Relaxed structures: P3121 GeO2(10-10) on P42/mbc SeO2(100)

3 cells of GeO2(10-10) on 2 of SeO2(100), with [1-210] along [001]; the film is strained by +2.7% and −2.7% in the plane and +0.6% along its normal. The learned potential PET-MAD placed the film on the substrate, for up to three pairs of terminations. DFT then relaxed up to 6 Å on each side of the interface, with the rest of the substrate held and the rest of the film rigid, and the same atoms of each slab alone.

The interface (45 Ge, 170 O and 40 Se atoms), relaxed in r2SCAN+rVV10:
255
Lattice="5.0592 0 0 0 16.4874 0 0 0 56" pbc="T T F"
O 5.044 2.524 6.76
O 5.044 10.768 6.76
Se 5.049 2.302 8.333
Se 5.049 10.546 8.333
O 1.252 0.961 8.519
O 3.795 0.953 8.533
O 1.252 9.204 8.519
O 3.795 9.197 8.533
O 2.537 3.682 8.692
O 2.537 11.926 8.692
Se 2.529 5.262 9.05
Se 2.529 13.506 9.05
Se 2.516 1.067 9.756
Se 2.516 9.311 9.756
O 2.512 7.723 10.216
O 2.512 15.967 10.216
O 1.21 5.241 10.259
O 3.812 5.259 10.304
O 1.21 13.484 10.259
O 3.812 13.502 10.304
Se 5.05 6.588 10.44
Se 5.05 14.831 10.44
O 5.055 1.466 11.104
O 5.055 9.709 11.104
O 0.01 6.756 12.05
O 0.01 14.999 12.05
Se 5.058 1.723 12.707
Se 5.058 9.966 12.707
O 1.27 3.013 12.768
O 3.791 3.016 12.771
O 1.27 11.256 12.768
O 3.791 11.26 12.771
O 2.53 0.502 13.056
O 2.53 8.746 13.056
Se 2.53 7.13 13.34
Se 2.53 15.373 13.34
Se 2.53 3.008 14.058
Se 2.53 11.251 14.058
O 2.53 4.624 14.343
O 2.53 12.868 14.343
Se 0 5.824 14.646
O 1.265 7.114 14.63
O 3.794 7.114 14.63
Se 0 14.068 14.646
O 1.265 15.357 14.63
O 3.794 15.357 14.63
O 0 2.704 15.258
O 0 10.948 15.258
O 0 5.539 16.263
O 0 13.783 16.263
O 1.265 1.13 16.89
O 3.794 1.13 16.89
Se 0 2.42 16.875
O 1.265 9.374 16.89
O 3.794 9.374 16.89
Se 0 10.664 16.875
O 2.53 3.619 17.178
O 2.53 11.863 17.178
Se 2.53 5.236 17.462
Se 2.53 13.48 17.462
Se 2.53 1.114 18.18
Se 2.53 9.358 18.18
O 2.53 7.741 18.465
O 2.53 15.985 18.465
O 1.265 5.252 18.752
O 3.794 5.252 18.752
Se 0 6.542 18.768
O 1.265 13.495 18.752
O 3.794 13.495 18.752
Se 0 14.786 18.768
O 0 1.417 19.38
O 0 9.661 19.38
O 0 6.826 20.385
O 0 15.07 20.385
Se 0 1.702 20.996
O 1.265 2.992 21.012
O 3.794 2.992 21.012
Se 0 9.946 20.996
O 1.265 11.236 21.012
O 3.794 11.236 21.012
O 2.53 0.502 21.3
O 2.53 8.746 21.3
Se 2.53 7.13 21.584
Se 2.53 15.373 21.584
Se 2.53 3.008 22.302
Se 2.53 11.251 22.302
O 2.541 4.624 22.576
O 2.509 12.847 22.621
Se 0.002 5.848 22.884
O 1.272 7.105 22.895
O 3.796 7.12 22.873
O 1.263 15.397 22.869
O 3.781 15.367 22.882
Se 0.005 14.105 22.99
O 0.276 2.72 23.467
O 4.732 10.8 23.664
O 5.036 5.541 24.502
O 0.031 13.917 24.607
O 4.239 0.887 24.951
Se 4.99 2.309 25.029
O 1.495 9.56 24.98
O 2.838 3.387 25.162
Se 0.194 10.527 25.198
Se 2.756 4.98 25.53
O 2.563 12.097 25.858
O 4.145 8.837 25.986
Se 2.564 13.704 25.989
O 2.164 7.249 26.503
O 1.348 4.741 26.688
O 3.899 4.911 26.95
Se 2.73 8.76 26.914
O 1.211 1.347 26.99
Se 0.224 6.059 27.022
Se 5.045 15.198 27.108
O 3.972 13.82 27.238
O 1.342 13.927 27.239
Se 2.807 1.356 27.397
O 3.154 16.198 27.371
O 3.549 8.051 28.467
O 0.43 5.939 28.725
O 0.326 15.619 28.744
O 2.73 1.471 29.241
O 1.611 12.194 29.528
O 3.233 4.388 29.703
O 4.096 10.466 29.738
Ge 3.242 8.929 29.948
O 2.916 14.863 29.879
Ge 4.903 4.796 29.974
O 1.537 9.355 29.973
O 0.714 3.299 30.063
Ge 2.416 2.902 30.188
Ge 0.689 10.853 30.198
Ge 4.519 15.406 30.276
Ge 1.972 13.571 30.586
O 4.756 0.433 31.116
O 0.431 14.211 31.122
O 0.107 5.752 31.392
O 3.464 8.001 31.405
O 2.869 2.516 31.836
O 0.422 11.411 31.82
O 2.945 13.196 31.989
Ge 3.99 6.619 32.342
Ge 3.785 1.123 32.392
Ge 4.008 11.946 32.568
O 2.729 5.48 32.787
O 2.929 10.599 32.842
O 2.704 16.301 32.809
O 4.765 1.69 33.722
O 4.818 7.178 33.762
O 4.77 12.554 33.992
O 0.475 4.365 34.112
O 0.461 9.867 34.136
O 0.431 15.372 34.113
Ge 2.128 4.893 34.326
Ge 2.109 10.358 34.365
Ge 2.088 15.849 34.37
Ge 4.627 3.05 34.84
Ge 4.627 8.546 34.84
Ge 4.627 14.042 34.84
O 2.97 3.532 35.078
O 2.97 9.027 35.078
O 2.97 14.523 35.078
O 2.277 0.744 35.421
O 2.277 6.24 35.421
O 2.277 11.736 35.421
O 0.208 2.571 36.387
O 0.208 8.067 36.387
O 0.208 13.563 36.387
Ge 1.245 1.208 36.743
Ge 1.245 6.704 36.743
Ge 1.245 12.2 36.743
O 0.212 5.337 37.097
O 0.212 10.833 37.097
O 0.212 16.329 37.097
O 2.275 1.676 38.065
O 2.275 7.172 38.065
O 2.275 12.668 38.065
O 2.97 4.384 38.41
O 2.97 9.88 38.41
O 2.97 15.376 38.41
Ge 4.628 4.865 38.645
Ge 4.628 10.361 38.645
Ge 4.628 15.857 38.645
Ge 2.097 3.05 39.132
Ge 2.097 8.546 39.132
Ge 2.097 14.042 39.132
O 0.44 3.532 39.37
O 0.44 9.027 39.37
O 0.44 14.523 39.37
O 4.807 0.744 39.712
O 4.807 6.24 39.712
O 4.807 11.736 39.712
O 2.737 2.571 40.679
O 2.737 8.067 40.679
O 2.737 13.563 40.679
Ge 3.775 1.208 41.035
Ge 3.775 6.704 41.035
Ge 3.775 12.2 41.035
O 2.742 5.337 41.388
O 2.742 10.833 41.388
O 2.742 16.329 41.388
O 4.805 1.676 42.357
O 4.805 7.172 42.357
O 4.805 12.668 42.357
O 0.441 4.384 42.701
O 0.441 9.88 42.701
O 0.441 15.376 42.701
Ge 2.099 4.865 42.937
Ge 2.099 10.361 42.937
Ge 2.099 15.857 42.937
Ge 4.627 3.05 43.423
Ge 4.627 8.546 43.423
Ge 4.627 14.042 43.423
O 2.97 3.532 43.661
O 2.97 9.027 43.661
O 2.97 14.523 43.661
O 2.277 0.744 44.004
O 2.277 6.24 44.004
O 2.277 11.736 44.004
O 0.23 2.57 44.956
O 0.23 8.066 44.956
O 0.23 13.562 44.956
Ge 1.19 1.146 45.315
Ge 1.19 6.641 45.315
Ge 1.19 12.137 45.315
O 0.13 5.24 45.467
O 0.13 10.735 45.467
O 0.13 16.231 45.467
O 2.801 4.118 46.645
O 2.801 9.613 46.645
O 2.801 15.109 46.645
O 2.001 1.529 46.814
O 2.001 7.025 46.814
O 2.001 12.521 46.814
Ge 4.449 4.638 46.902
Ge 4.449 10.133 46.902
Ge 4.449 15.629 46.902
O 0.191 3.315 47.704
O 0.191 8.811 47.704
O 0.191 14.307 47.704
O 4.321 0.5 48.023
Ge 1.868 3.537 48.036
O 4.321 5.995 48.023
Ge 1.868 9.032 48.036
O 4.321 11.491 48.023
Ge 1.868 14.528 48.036
Ge 2.666 0.874 48.342
Ge 2.666 6.37 48.342
Ge 2.666 11.866 48.342
O 1.861 5.013 49.032
O 1.861 10.509 49.032
O 1.861 16.005 49.032
O 2.525 2.383 49.187
O 2.525 7.879 49.187
O 2.525 13.374 49.187

The strained slab of P3121 GeO2(10-10) alone (45 Ge and 90 O atoms), relaxed in r2SCAN+rVV10:
135
Lattice="5.0592 0 0 0 16.4874 0 0 0 33.6" pbc="T T F"
O 4.432 6.808 6.997
O 4.726 9.683 7.137
O 2.055 11.739 7.264
O 3.143 14.593 7.333
O 0.657 3.734 7.538
O 2.158 8.917 7.641
O 3.06 4.663 7.736
Ge 4.71 5.172 7.792
Ge 3.828 8.292 7.77
Ge 1.13 10.32 7.862
Ge 2.172 13.299 8.05
O 3.051 1.766 8.141
Ge 2.174 3.296 8.412
O 0.616 13.907 8.443
Ge 4.327 15.002 8.594
O 4.723 0.049 9.138
O 0.438 11.148 9.281
O 0.248 5.635 9.361
O 3.879 8.07 9.503
O 3.326 13.291 9.467
Ge 3.425 1.389 9.913
O 2.295 2.932 10.149
Ge 4.209 11.85 10.202
Ge 4.172 6.528 10.316
O 2.541 16.395 10.444
O 2.888 10.764 10.518
O 2.736 5.601 10.569
O 4.589 1.805 11.242
O 4.957 12.617 11.548
O 4.993 7.065 11.721
O 0.476 9.878 11.797
O 0.454 15.349 11.818
O 0.449 4.428 11.91
Ge 2.135 4.853 12.038
Ge 2.107 15.88 12.034
Ge 2.134 10.36 12.063
Ge 4.648 3.045 12.538
Ge 4.648 8.541 12.538
Ge 4.648 14.037 12.538
O 2.99 3.527 12.776
O 2.99 9.022 12.776
O 2.99 14.518 12.776
O 2.298 0.739 13.119
O 2.298 6.235 13.119
O 2.298 11.731 13.119
O 0.229 2.566 14.085
O 0.229 8.062 14.085
O 0.229 13.557 14.085
Ge 1.266 1.203 14.441
Ge 1.266 6.699 14.441
Ge 1.266 12.195 14.441
O 0.233 5.332 14.795
O 0.233 10.828 14.795
O 0.233 16.324 14.795
O 2.296 1.671 15.763
O 2.296 7.167 15.763
O 2.296 12.663 15.763
O 2.991 4.379 16.108
O 2.991 9.875 16.108
O 2.991 15.371 16.108
Ge 4.649 4.86 16.344
Ge 4.649 10.356 16.344
Ge 4.649 15.852 16.344
Ge 2.118 3.045 16.83
Ge 2.118 8.541 16.83
Ge 2.118 14.037 16.83
O 0.461 3.527 17.068
O 0.461 9.022 17.068
O 0.461 14.518 17.068
O 4.828 0.739 17.41
O 4.828 6.235 17.41
O 4.828 11.731 17.41
O 2.758 2.566 18.377
O 2.758 8.062 18.377
O 2.758 13.557 18.377
Ge 3.795 1.203 18.733
Ge 3.795 6.699 18.733
Ge 3.795 12.195 18.733
O 2.763 5.332 19.086
O 2.763 10.828 19.086
O 2.763 16.324 19.086
O 4.826 1.671 20.055
O 4.826 7.167 20.055
O 4.826 12.663 20.055
O 0.461 4.379 20.399
O 0.461 9.875 20.399
O 0.461 15.371 20.399
Ge 2.119 4.86 20.635
Ge 2.119 10.356 20.635
Ge 2.119 15.852 20.635
Ge 4.648 3.045 21.121
Ge 4.648 8.541 21.121
Ge 4.648 14.037 21.121
O 2.99 3.527 21.36
O 2.99 9.022 21.36
O 2.99 14.518 21.36
O 2.298 0.739 21.702
O 2.298 6.235 21.702
O 2.298 11.731 21.702
O 0.251 2.565 22.654
O 0.251 8.061 22.654
O 0.251 13.557 22.654
Ge 1.21 1.141 23.014
Ge 1.21 6.636 23.014
Ge 1.21 12.132 23.014
O 0.151 5.234 23.165
O 0.151 10.73 23.165
O 0.151 16.226 23.165
O 2.821 4.112 24.343
O 2.821 9.608 24.343
O 2.821 15.104 24.343
O 2.022 1.524 24.512
O 2.022 7.02 24.512
O 2.022 12.515 24.512
Ge 4.47 4.632 24.6
Ge 4.47 10.128 24.6
Ge 4.47 15.624 24.6
O 0.212 3.31 25.402
O 0.212 8.806 25.402
O 0.212 14.302 25.402
O 4.342 0.494 25.721
Ge 1.888 3.532 25.734
O 4.342 5.99 25.721
Ge 1.888 9.027 25.734
O 4.342 11.486 25.721
Ge 1.888 14.523 25.734
Ge 2.687 0.869 26.04
Ge 2.687 6.365 26.04
Ge 2.687 11.861 26.04
O 1.882 5.008 26.73
O 1.882 10.504 26.73
O 1.882 16 26.73
O 2.546 2.378 26.885
O 2.546 7.874 26.885
O 2.546 13.369 26.885

The interface (45 Ge, 170 O and 40 Se atoms), relaxed in r2SCAN+rVV10:
255
Lattice="5.0592 0 0 0 16.4874 0 0 0 56" pbc="T T F"
O 5.044 2.524 6.545
O 5.044 10.768 6.545
Se 5.049 2.302 8.117
Se 5.049 10.546 8.117
O 1.252 0.961 8.303
O 3.795 0.953 8.318
O 1.252 9.204 8.303
O 3.795 9.197 8.318
O 2.537 3.682 8.476
O 2.537 11.926 8.476
Se 2.529 5.262 8.835
Se 2.529 13.506 8.835
Se 2.516 1.067 9.54
Se 2.516 9.311 9.54
O 1.21 5.241 10.043
O 2.512 7.723 10.001
O 1.21 13.484 10.043
O 2.512 15.967 10.001
O 3.812 5.259 10.089
O 3.812 13.502 10.089
Se 5.05 6.588 10.224
Se 5.05 14.831 10.224
O 5.055 1.466 10.888
O 5.055 9.709 10.888
O 0.01 6.756 11.835
O 0.01 14.999 11.835
Se 5.058 1.723 12.492
Se 5.058 9.966 12.492
O 1.27 3.013 12.552
O 3.791 3.016 12.555
O 1.27 11.256 12.552
O 3.791 11.26 12.555
O 2.53 0.502 12.84
O 2.53 8.746 12.84
Se 2.53 7.13 13.125
Se 2.53 15.373 13.125
Se 2.53 3.008 13.843
Se 2.53 11.251 13.843
O 2.53 4.624 14.127
O 2.53 12.868 14.127
Se 0 5.824 14.431
O 1.265 7.114 14.415
O 3.794 7.114 14.415
Se 0 14.068 14.431
O 1.265 15.357 14.415
O 3.794 15.357 14.415
O 0 2.704 15.042
O 0 10.948 15.042
O 0 5.539 16.047
O 0 13.783 16.047
O 1.265 1.13 16.675
O 3.794 1.13 16.675
Se 0 2.42 16.659
O 1.265 9.374 16.675
O 3.794 9.374 16.675
Se 0 10.664 16.659
O 2.53 3.619 16.962
O 2.53 11.863 16.962
Se 2.53 5.236 17.247
Se 2.53 13.48 17.247
Se 2.53 1.114 17.965
Se 2.53 9.358 17.965
O 2.53 7.741 18.249
O 2.53 15.985 18.249
O 1.265 5.252 18.537
O 3.794 5.252 18.537
O 1.265 13.495 18.537
O 3.794 13.495 18.537
Se 0 6.542 18.552
Se 0 14.786 18.552
O 0 1.417 19.164
O 0 9.661 19.164
O 0 6.826 20.169
O 0 15.07 20.169
Se 0 1.702 20.781
O 1.265 2.992 20.797
O 3.794 2.992 20.797
Se 0 9.946 20.781
O 1.265 11.236 20.797
O 3.794 11.236 20.797
O 2.53 0.502 21.084
O 2.53 8.746 21.084
Se 2.53 7.13 21.369
Se 2.53 15.373 21.369
Se 2.53 3.008 22.086
Se 2.53 11.251 22.086
O 2.519 12.875 22.347
O 2.515 4.6 22.411
O 1.266 7.131 22.649
Se 5.052 14.044 22.602
O 1.255 15.34 22.642
Se 0.012 5.853 22.72
O 3.789 7.111 22.672
O 3.793 15.342 22.653
O 4.883 10.902 23.225
O 4.883 2.746 23.425
O 5.051 13.728 24.206
O 0.057 5.602 24.334
Se 5.026 10.544 24.845
O 1.09 9.312 24.886
O 1.425 1.508 24.954
Se 0.04 2.711 25.034
O 3.594 9.384 24.954
O 2.42 11.908 25.107
Se 2.422 13.5 25.301
O 4.06 1.279 25.523
O 2.85 3.809 25.494
Se 2.85 5.443 25.698
Se 2.485 1.227 26.388
Se 2.632 9.43 26.429
O 2.397 16.091 26.387
Se 4.963 14.801 26.478
O 2.38 7.793 26.62
O 1.182 13.605 26.648
O 3.716 13.571 26.601
Se 0.35 6.824 26.795
O 1.435 5.433 26.865
O 4.048 5.553 26.98
O 4.179 9.483 27.462
O 4.973 15.271 28.089
O 0.33 7.226 28.44
Ge 4.391 8.662 29.033
O 2.811 16.466 29.31
O 3.07 13.518 29.439
O 2.928 2.68 29.496
O 2.881 8.055 29.511
Ge 3.83 15.074 29.499
O 2.264 5.559 29.914
O 0.265 9.738 30.007
Ge 2.519 1.304 30.499
Ge 3.043 4.15 30.494
O 4.768 4.399 30.737
O 0.886 12.304 30.69
O 0.807 1.294 30.804
O 5.001 15.152 30.77
Ge 2.378 7.149 30.977
Ge 2.511 12.824 30.971
O 0.598 7.174 31.14
Ge 0.037 10.899 31.317
O 3.434 11.436 31.466
Ge 5.013 0.125 31.77
O 3.388 0.731 31.927
Ge 4.924 5.762 31.852
O 2.426 3.304 31.951
O 2.664 8.675 31.989
O 2.591 14.199 32.065
O 3.267 6.167 32.212
O 0.629 10.437 32.877
O 0.597 5.12 33.292
O 0.638 16.057 33.253
Ge 1.608 3.705 33.434
Ge 1.713 9.102 33.355
Ge 1.629 14.62 33.46
O 0.628 2.289 33.773
O 0.634 7.799 33.805
O 0.62 13.236 33.765
O 2.696 4.09 34.744
O 2.696 9.586 34.744
O 2.696 15.082 34.744
O 3.39 1.303 35.088
O 3.39 6.799 35.088
O 3.39 12.295 35.088
Ge 5.049 1.784 35.324
Ge 5.049 7.28 35.324
Ge 5.049 12.775 35.324
Ge 2.518 5.465 35.81
Ge 2.518 10.961 35.81
Ge 2.518 16.456 35.81
O 0.86 0.45 36.048
O 0.86 5.946 36.048
O 0.86 11.442 36.048
O 0.168 3.158 36.391
O 0.168 8.654 36.391
O 0.168 14.15 36.391
O 3.158 4.985 37.357
O 3.158 10.481 37.357
O 3.158 15.977 37.357
Ge 4.195 3.623 37.713
Ge 4.195 9.118 37.713
Ge 4.195 14.614 37.713
O 3.162 2.256 38.067
O 3.162 7.752 38.067
O 3.162 13.247 38.067
O 0.166 4.09 39.035
O 0.166 9.586 39.035
O 0.166 15.082 39.035
O 0.861 1.303 39.38
O 0.861 6.799 39.38
O 0.861 12.295 39.38
Ge 2.519 1.784 39.616
Ge 2.519 7.28 39.616
Ge 2.519 12.775 39.616
Ge 5.047 5.465 40.102
Ge 5.047 10.961 40.102
Ge 5.047 16.456 40.102
O 3.39 0.45 40.34
O 3.39 5.946 40.34
O 3.39 11.442 40.34
O 2.698 3.158 40.682
O 2.698 8.654 40.682
O 2.698 14.15 40.682
O 0.628 4.985 41.649
O 0.628 10.481 41.649
O 0.628 15.977 41.649
Ge 1.665 3.623 42.005
Ge 1.665 9.118 42.005
Ge 1.665 14.614 42.005
O 0.632 2.256 42.358
O 0.632 7.752 42.358
O 0.632 13.247 42.358
O 2.696 4.09 43.327
O 2.696 9.586 43.327
O 2.696 15.082 43.327
O 3.39 1.303 43.672
O 3.39 6.799 43.672
O 3.39 12.295 43.672
Ge 5.049 1.784 43.907
Ge 5.049 7.28 43.907
Ge 5.049 12.775 43.907
Ge 2.518 5.443 44.396
Ge 2.518 10.939 44.396
Ge 2.518 16.435 44.396
O 0.877 0.483 44.661
O 0.877 5.979 44.661
O 0.877 11.475 44.661
O 0.201 3.226 44.899
O 0.201 8.722 44.899
O 0.201 14.217 44.899
O 3.064 4.825 45.928
O 3.064 10.32 45.928
O 3.064 15.816 45.928
Ge 4.422 3.794 46.32
Ge 4.422 9.289 46.32
Ge 4.422 14.785 46.32
O 4.024 2.236 47.123
O 4.024 7.731 47.123
O 4.024 13.227 47.123
O 0.288 4.804 47.381
O 0.288 10.3 47.381
O 0.288 15.796 47.381
Ge 0.014 0.896 48.028
O 1.57 1.587 47.969
Ge 0.014 6.392 48.028
O 1.57 7.083 47.969
Ge 0.014 11.888 48.028
O 1.57 12.579 47.969
Ge 2.896 2.407 48.772
Ge 2.896 7.902 48.772
Ge 2.896 13.398 48.772
O 2.818 3.98 49.221
O 2.818 9.476 49.221
O 2.818 14.971 49.221
O 4.013 1.141 49.382
O 4.013 6.637 49.382
O 4.013 12.133 49.382

The strained slab of P3121 GeO2(10-10) alone (45 Ge and 90 O atoms), relaxed in r2SCAN+rVV10:
135
Lattice="5.0592 0 0 0 16.4874 0 0 0 33.6" pbc="T T F"
O 2.951 2.316 6.875
O 2.336 5.076 6.93
O 2.952 7.802 6.883
O 2.355 10.567 6.918
O 2.955 13.303 6.874
O 2.354 16.066 6.917
Ge 3.114 3.779 7.788
Ge 3.125 9.27 7.786
Ge 3.123 14.767 7.784
Ge 2.28 1.052 7.857
Ge 2.27 6.55 7.873
Ge 2.281 12.042 7.857
O 4.767 4.209 8.133
O 4.777 9.699 8.131
O 4.775 15.195 8.13
O 0.636 1.364 8.308
O 0.626 6.865 8.323
O 0.638 12.355 8.308
Ge 4.837 0.129 9.181
Ge 4.828 5.625 9.191
Ge 4.838 11.121 9.182
O 3.196 0.702 9.344
O 2.389 3.359 9.333
O 2.392 8.857 9.331
O 3.197 11.693 9.344
O 2.392 14.355 9.329
O 3.186 6.196 9.359
O 0.478 5.099 10.683
O 0.484 10.597 10.678
O 0.483 16.093 10.677
Ge 1.562 3.715 10.805
Ge 1.564 9.21 10.803
Ge 1.564 14.707 10.802
O 0.599 2.298 11.133
O 0.599 7.796 11.133
O 0.6 13.292 11.133
O 2.68 4.093 12.097
O 2.68 9.589 12.097
O 2.68 15.085 12.097
O 3.375 1.305 12.441
O 3.375 6.801 12.441
O 3.375 12.297 12.441
Ge 5.033 1.786 12.677
Ge 5.033 7.282 12.677
Ge 5.033 12.778 12.677
Ge 2.502 5.467 13.163
Ge 2.502 10.963 13.163
Ge 2.502 16.459 13.163
O 0.845 0.453 13.401
O 0.845 5.948 13.401
O 0.845 11.444 13.401
O 0.153 3.161 13.743
O 0.153 8.657 13.743
O 0.153 14.152 13.743
O 3.142 4.988 14.71
O 3.142 10.484 14.71
O 3.142 15.979 14.71
Ge 4.179 3.625 15.066
Ge 4.179 9.121 15.066
Ge 4.179 14.617 15.066
O 3.147 2.258 15.419
O 3.147 7.754 15.419
O 3.147 13.25 15.419
O 0.151 4.093 16.388
O 0.151 9.589 16.388
O 0.151 15.085 16.388
O 0.845 1.305 16.733
O 0.845 6.801 16.733
O 0.845 12.297 16.733
Ge 2.504 1.786 16.968
Ge 2.504 7.282 16.968
Ge 2.504 12.778 16.968
Ge 5.032 5.467 17.454
Ge 5.032 10.963 17.454
Ge 5.032 16.459 17.454
O 3.374 0.453 17.693
O 3.374 5.948 17.693
O 3.374 11.444 17.693
O 2.682 3.161 18.035
O 2.682 8.657 18.035
O 2.682 14.152 18.035
O 0.613 4.988 19.001
O 0.613 10.484 19.001
O 0.613 15.979 19.001
Ge 1.65 3.625 19.357
Ge 1.65 9.121 19.357
Ge 1.65 14.617 19.357
O 0.617 2.258 19.711
O 0.617 7.754 19.711
O 0.617 13.25 19.711
O 2.68 4.093 20.68
O 2.68 9.589 20.68
O 2.68 15.085 20.68
O 3.375 1.305 21.024
O 3.375 6.801 21.024
O 3.375 12.297 21.024
Ge 5.033 1.786 21.26
Ge 5.033 7.282 21.26
Ge 5.033 12.778 21.26
Ge 2.503 5.446 21.748
Ge 2.503 10.941 21.748
Ge 2.503 16.437 21.748
O 0.861 0.485 22.014
O 0.861 5.981 22.014
O 0.861 11.477 22.014
O 0.185 3.228 22.252
O 0.185 8.724 22.252
O 0.185 14.22 22.252
O 3.049 4.827 23.281
O 3.049 10.323 23.281
O 3.049 15.819 23.281
Ge 4.406 3.796 23.673
Ge 4.406 9.292 23.673
Ge 4.406 14.788 23.673
O 4.009 2.238 24.476
O 4.009 7.734 24.476
O 4.009 13.23 24.476
O 0.272 4.806 24.734
O 0.272 10.302 24.734
O 0.272 15.798 24.734
O 1.554 1.59 25.321
O 1.554 7.085 25.321
O 1.554 12.581 25.321
Ge 5.058 0.899 25.381
Ge 5.058 6.394 25.381
Ge 5.058 11.89 25.381
Ge 2.88 2.409 26.124
Ge 2.88 7.905 26.124
Ge 2.88 13.401 26.124
O 2.803 3.982 26.573
O 2.803 9.478 26.573
O 2.803 14.974 26.573
O 3.997 1.143 26.735
O 3.997 6.639 26.735
O 3.997 12.135 26.735
